Relaxed point defects in MgLi2Nb4O8 (P2/m)

Each is one defect in a periodic cell, named by the atoms that it adds and removes. Nearby atoms may have rearranged, and its site needn't be the most stable one. Unless it was free, the lattice is the bulk crystal's, which may come from another functional.

One Li vacancy (Li23Mg12Nb48O96, charge -1), relaxed in r2SCAN:
179
Lattice="10.0376 -8.7523 -0.0295 -10.0376 -8.7523 0.0295 0.085 -8.7523 -10.5211" pbc="T T T"
Mg 0.087 -23.342 -10.519
Mg 0.087 -11.668 -10.519
Mg 0.082 -8.753 -10.518
O -0.73 -21.876 -9.263
O -0.729 -18.962 -9.257
O 4.287 -18.963 -9.272
O -0.729 -16.048 -9.256
O 4.287 -16.047 -9.272
O 9.307 -16.047 -9.288
O -0.73 -13.134 -9.263
O 4.284 -13.128 -9.273
O -0.731 -10.21 -9.258
O 1.634 -23.346 -9.162
O -3.383 -20.422 -9.153
O 1.637 -20.423 -9.165
O -5.746 -18.967 -9.247
O -3.379 -17.505 -9.153
O 1.638 -17.505 -9.164
O 6.655 -17.505 -9.181
O -5.746 -16.043 -9.247
O -3.383 -14.588 -9.152
O 1.637 -14.587 -9.165
O 6.648 -14.585 -9.187
O -5.753 -13.13 -9.243
O -3.39 -11.673 -9.157
O 1.634 -11.664 -9.162
O -8.407 -17.505 -9.136
Nb -1.653 -20.421 -7.904
Nb 3.366 -20.424 -7.917
Nb -6.668 -17.505 -7.901
Nb -1.652 -17.505 -7.902
Nb 3.367 -17.505 -7.917
Nb 5.895 -16.045 -7.853
Nb -6.674 -14.591 -7.887
Nb -1.653 -14.589 -7.904
Nb 3.366 -14.586 -7.917
Nb 8.381 -14.583 -7.947
Nb 5.89 -13.127 -7.853
Nb -1.657 -11.674 -7.918
Nb 3.364 -11.666 -7.917
Nb -1.648 -8.753 -7.895
Nb 0.872 -21.885 -7.836
Nb -4.143 -18.963 -7.823
Nb 0.875 -18.964 -7.836
Nb -4.143 -16.047 -7.823
Nb 0.875 -16.045 -7.836
Nb -4.148 -13.13 -7.823
Nb 0.872 -13.125 -7.836
Nb -4.143 -10.212 -7.823
Nb 0.869 -10.205 -7.825
Nb 0.869 -7.301 -7.825
O 4.198 -18.964 -6.555
O 4.198 -16.046 -6.555
O 4.196 -13.129 -6.553
O -0.847 -10.249 -6.583
O 4.199 -10.212 -6.559
O 1.767 -8.753 -6.558
O -0.847 -7.257 -6.583
O -0.825 -21.879 -6.546
O 1.723 -20.423 -6.518
O -0.82 -18.964 -6.538
O -3.294 -17.505 -6.503
O 1.725 -17.505 -6.518
O -5.838 -16.046 -6.529
O -0.82 -16.046 -6.538
O -8.316 -14.59 -6.486
O -3.296 -14.588 -6.504
O 1.723 -14.587 -6.518
O 6.74 -14.585 -6.54
O -5.842 -13.129 -6.524
O -0.824 -13.13 -6.546
O -3.297 -11.673 -6.51
O 1.721 -11.668 -6.515
O 6.742 -11.67 -6.534
O -3.296 -8.753 -6.505
Li 0.042 -20.436 -5.261
Li -2.468 -18.966 -5.254
Li 2.553 -18.966 -5.268
Li 0.042 -17.505 -5.261
Li -2.468 -16.044 -5.254
Li 2.553 -16.044 -5.268
Li 0.042 -14.575 -5.261
Li 5.07 -14.591 -5.275
Li -2.463 -13.12 -5.256
Li 2.547 -13.12 -5.265
Li 7.575 -13.138 -5.286
Li 5.053 -11.666 -5.276
Li 0.039 -11.577 -5.264
Li -2.392 -10.162 -5.258
Li 2.473 -10.165 -5.265
Li 5.05 -8.753 -5.277
Li -2.392 -7.34 -5.258
Li 2.479 -7.339 -5.265
Li 0.042 -5.937 -5.262
Li -4.985 -14.591 -5.246
Li -7.49 -13.138 -5.236
Li -4.968 -11.666 -5.246
Li -4.966 -8.753 -5.244
O 0.905 -18.964 -3.983
O -1.64 -17.505 -4.004
O 3.379 -17.505 -4.018
O -4.113 -16.046 -3.967
O 0.905 -16.046 -3.983
O -6.656 -14.585 -3.982
O -1.638 -14.587 -4.004
O 3.381 -14.588 -4.017
O -4.111 -13.129 -3.968
O 0.909 -13.131 -3.975
O 5.927 -13.129 -3.998
O -6.657 -11.67 -3.988
O -1.637 -11.668 -4.006
O 3.382 -11.672 -4.011
O 8.399 -11.67 -4.033
O -4.115 -10.211 -3.962
O 5.925 -10.211 -3.996
O -1.682 -8.753 -3.964
O 3.381 -8.752 -4.016
O -4.115 -7.294 -3.962
O -1.637 -5.837 -4.006
O 0.909 -4.375 -3.975
O 0.932 -10.248 -3.938
O 0.932 -7.257 -3.938
Nb -0.79 -18.965 -2.686
Nb -0.79 -16.046 -2.686
Nb 4.228 -16.048 -2.698
Nb -5.805 -13.127 -2.669
Nb -0.787 -13.125 -2.685
Nb 4.233 -13.131 -2.698
Nb -5.809 -10.21 -2.669
Nb -0.784 -10.205 -2.697
Nb 4.228 -10.213 -2.698
Nb -0.784 -7.301 -2.697
Nb 4.228 -7.293 -2.698
Nb -0.787 -4.38 -2.685
Nb 1.737 -17.505 -2.619
Nb -3.281 -14.586 -2.605
Nb 1.737 -14.589 -2.617
Nb -8.3 -11.669 -2.588
Nb -3.279 -11.666 -2.605
Nb 1.741 -11.675 -2.604
Nb 6.757 -11.672 -2.634
Nb -3.285 -8.753 -2.591
Nb 1.733 -8.753 -2.626
Nb 6.755 -8.753 -2.634
Nb -3.279 -5.839 -2.605
Nb 1.741 -5.831 -2.604
O -1.552 -14.587 -1.356
O 3.467 -14.588 -1.369
O -1.549 -11.664 -1.36
O 3.475 -11.673 -1.364
O -1.546 -8.753 -1.357
O 3.467 -8.753 -1.37
O 8.485 -8.753 -1.387
O -1.549 -5.842 -1.36
O 3.475 -5.833 -1.364
O -1.552 -2.918 -1.356
O 0.814 -16.048 -1.265
O 0.815 -13.134 -1.259
O 5.838 -13.13 -1.278
O -6.57 -11.67 -1.34
O 0.816 -10.21 -1.263
O 5.835 -10.211 -1.279
O -6.574 -8.753 -1.339
O 0.816 -7.295 -1.263
O 5.835 -7.294 -1.279
O 0.815 -4.371 -1.259
O -4.199 -13.128 -1.248
O -9.224 -10.21 -1.235
O -4.207 -10.215 -1.245
O -4.207 -7.291 -1.245
Mg -5.019 -11.672 0.014
Mg -0.002 -11.668 -0.002
Mg 5.019 -11.671 -0.015
Mg -5.019 -8.753 0.014
Mg 0.002 -8.753 -0.003
Mg 5.019 -8.753 -0.015
Mg -5.019 -5.834 0.015
Mg -0.002 -5.837 -0.002
Mg 5.019 -5.835 -0.015

Li in place of one Mg atom (Li25Mg11Nb48O96, charge -1), relaxed in r2SCAN:
180
Lattice="10.0376 -8.7523 -0.0295 -10.0376 -8.7523 0.0295 0.085 -8.7523 -10.5211" pbc="T T T"
Li -9.926 -17.503 -10.489
Mg -4.938 -17.505 -10.505
O -0.729 -21.886 -9.256
O -0.728 -18.965 -9.259
O 4.289 -18.963 -9.272
O -0.728 -16.044 -9.259
O 4.289 -16.045 -9.272
O -0.729 -13.122 -9.255
O 4.289 -13.129 -9.272
O 1.64 -23.34 -9.166
O -3.382 -20.422 -9.151
O 1.638 -20.423 -9.166
O -5.746 -18.964 -9.24
O -3.38 -17.505 -9.152
O 1.637 -17.505 -9.166
O 6.651 -17.505 -9.182
O -5.746 -16.045 -9.24
O 9.29 -16.023 -9.247
O -3.382 -14.587 -9.151
O 1.638 -14.587 -9.166
O 6.654 -14.585 -9.178
O -5.749 -13.128 -9.242
O 1.64 -11.669 -9.166
O -0.748 -10.234 -9.217
O -8.375 -17.505 -9.107
O -3.384 -11.672 -9.149
Nb -1.651 -20.423 -7.904
Nb 3.367 -20.422 -7.917
Nb -6.671 -17.504 -7.881
Nb -1.65 -17.504 -7.904
Nb 3.368 -17.504 -7.918
Nb 5.896 -16.046 -7.852
Nb -6.671 -14.589 -7.887
Nb -1.651 -14.585 -7.904
Nb 3.367 -14.586 -7.917
Nb 8.388 -14.588 -7.925
Nb 5.893 -13.128 -7.85
Nb -1.65 -11.669 -7.896
Nb 3.366 -11.668 -7.917
Nb -1.642 -8.752 -7.919
Nb 0.875 -21.884 -7.838
Nb -4.141 -18.963 -7.821
Nb 0.876 -18.965 -7.838
Nb -4.141 -16.046 -7.821
Nb 0.876 -16.044 -7.838
Nb -4.144 -13.129 -7.821
Nb 0.875 -13.125 -7.838
Nb -4.142 -10.211 -7.822
Nb 0.875 -10.204 -7.845
Nb 0.875 -7.301 -7.845
O 4.198 -18.962 -6.554
O 4.198 -16.047 -6.554
O 4.197 -13.129 -6.553
O 4.203 -10.214 -6.551
O -0.819 -21.877 -6.536
O 1.725 -20.422 -6.518
O -0.819 -18.963 -6.542
O -3.29 -17.505 -6.504
O 1.724 -17.505 -6.52
O -5.835 -16.043 -6.522
O -0.819 -16.047 -6.542
O -8.313 -14.59 -6.49
O -3.293 -14.588 -6.503
O 1.725 -14.588 -6.518
O 6.739 -14.586 -6.529
O -5.84 -13.128 -6.523
O -0.819 -13.133 -6.536
O -3.299 -11.671 -6.5
O 1.725 -11.668 -6.52
O 6.745 -11.669 -6.533
O -0.819 -10.208 -6.54
O -3.291 -8.752 -6.508
O 1.725 -8.752 -6.515
O -0.819 -7.297 -6.54
Li 0.042 -20.42 -5.258
Li -2.465 -18.963 -5.252
Li 2.55 -18.961 -5.265
Li 0.043 -17.505 -5.257
Li -2.465 -16.046 -5.252
Li 2.55 -16.048 -5.265
Li 0.042 -14.589 -5.258
Li 5.061 -14.587 -5.275
Li -2.466 -13.13 -5.252
Li 2.55 -13.127 -5.269
Li 7.572 -13.127 -5.282
Li 0.043 -11.668 -5.263
Li 5.061 -11.67 -5.275
Li -2.466 -10.209 -5.257
Li 2.549 -10.211 -5.27
Li 0.042 -8.752 -5.264
Li 5.061 -8.752 -5.275
Li -2.466 -7.296 -5.257
Li 2.549 -7.293 -5.27
Li 0.043 -5.837 -5.263
Li -4.977 -14.586 -5.246
Li -7.487 -13.13 -5.239
Li -4.977 -11.669 -5.246
Li -4.976 -8.752 -5.246
O 0.903 -18.96 -3.981
O -1.641 -17.504 -4.006
O 3.376 -17.504 -4.014
O -4.118 -16.043 -3.971
O 0.903 -16.049 -3.981
O -6.66 -14.588 -3.989
O -1.64 -14.589 -4.001
O 3.383 -14.586 -4.021
O -4.113 -13.128 -3.969
O 0.903 -13.124 -3.985
O 5.924 -13.128 -3.998
O -6.655 -11.67 -3.992
O -1.64 -11.669 -4.003
O 3.377 -11.669 -4.018
O 8.397 -11.667 -4.031
O -4.114 -10.21 -3.968
O 0.903 -10.21 -3.98
O 5.919 -10.214 -4
O -1.64 -8.752 -4.001
O 3.374 -8.752 -4.017
O -4.114 -7.294 -3.968
O 0.903 -7.294 -3.98
O -1.64 -5.835 -4.003
O 0.903 -4.38 -3.985
Nb -0.791 -18.956 -2.676
Nb -0.791 -16.054 -2.676
Nb 4.226 -16.046 -2.699
Nb -5.809 -13.129 -2.671
Nb -0.791 -13.132 -2.684
Nb 4.229 -13.128 -2.701
Nb -5.812 -10.211 -2.67
Nb -0.792 -10.213 -2.683
Nb 4.225 -10.21 -2.7
Nb -0.792 -7.292 -2.683
Nb 4.225 -7.294 -2.7
Nb -0.791 -4.373 -2.684
Nb 1.727 -17.505 -2.604
Nb -3.282 -14.589 -2.605
Nb 1.734 -14.588 -2.625
Nb -8.304 -11.669 -2.596
Nb -3.283 -11.67 -2.604
Nb 1.735 -11.671 -2.617
Nb 6.756 -11.668 -2.634
Nb -3.284 -8.752 -2.603
Nb 1.734 -8.752 -2.617
Nb 6.755 -8.752 -2.641
Nb -3.283 -5.834 -2.604
Nb 1.735 -5.833 -2.617
O -1.556 -14.588 -1.356
O 3.468 -14.585 -1.373
O -1.554 -11.67 -1.356
O 3.467 -11.67 -1.37
O -1.553 -8.752 -1.355
O 3.464 -8.752 -1.37
O 8.458 -8.752 -1.416
O -1.554 -5.834 -1.356
O 3.466 -5.834 -1.37
O -1.556 -2.917 -1.356
O 0.833 -16.024 -1.303
O 0.813 -13.134 -1.266
O 5.833 -13.129 -1.279
O -6.57 -11.672 -1.343
O -9.205 -10.233 -1.273
O 0.812 -10.213 -1.263
O 5.83 -10.212 -1.281
O -6.567 -8.752 -1.34
O 0.812 -7.292 -1.263
O 5.83 -7.293 -1.281
O 0.813 -4.37 -1.266
O -4.205 -13.128 -1.25
O -4.204 -10.211 -1.25
O -4.204 -7.293 -1.25
Mg -0.002 -14.661 0
Mg -5.021 -11.67 0.014
Mg 0 -11.688 0
Mg 5.021 -11.67 -0.015
Mg 0 -8.752 0
Mg 5.023 -8.752 -0.017
Mg -5.021 -5.835 0.015
Mg 0 -5.816 0
Mg 5.021 -5.835 -0.015
Mg -0.001 -2.843 0
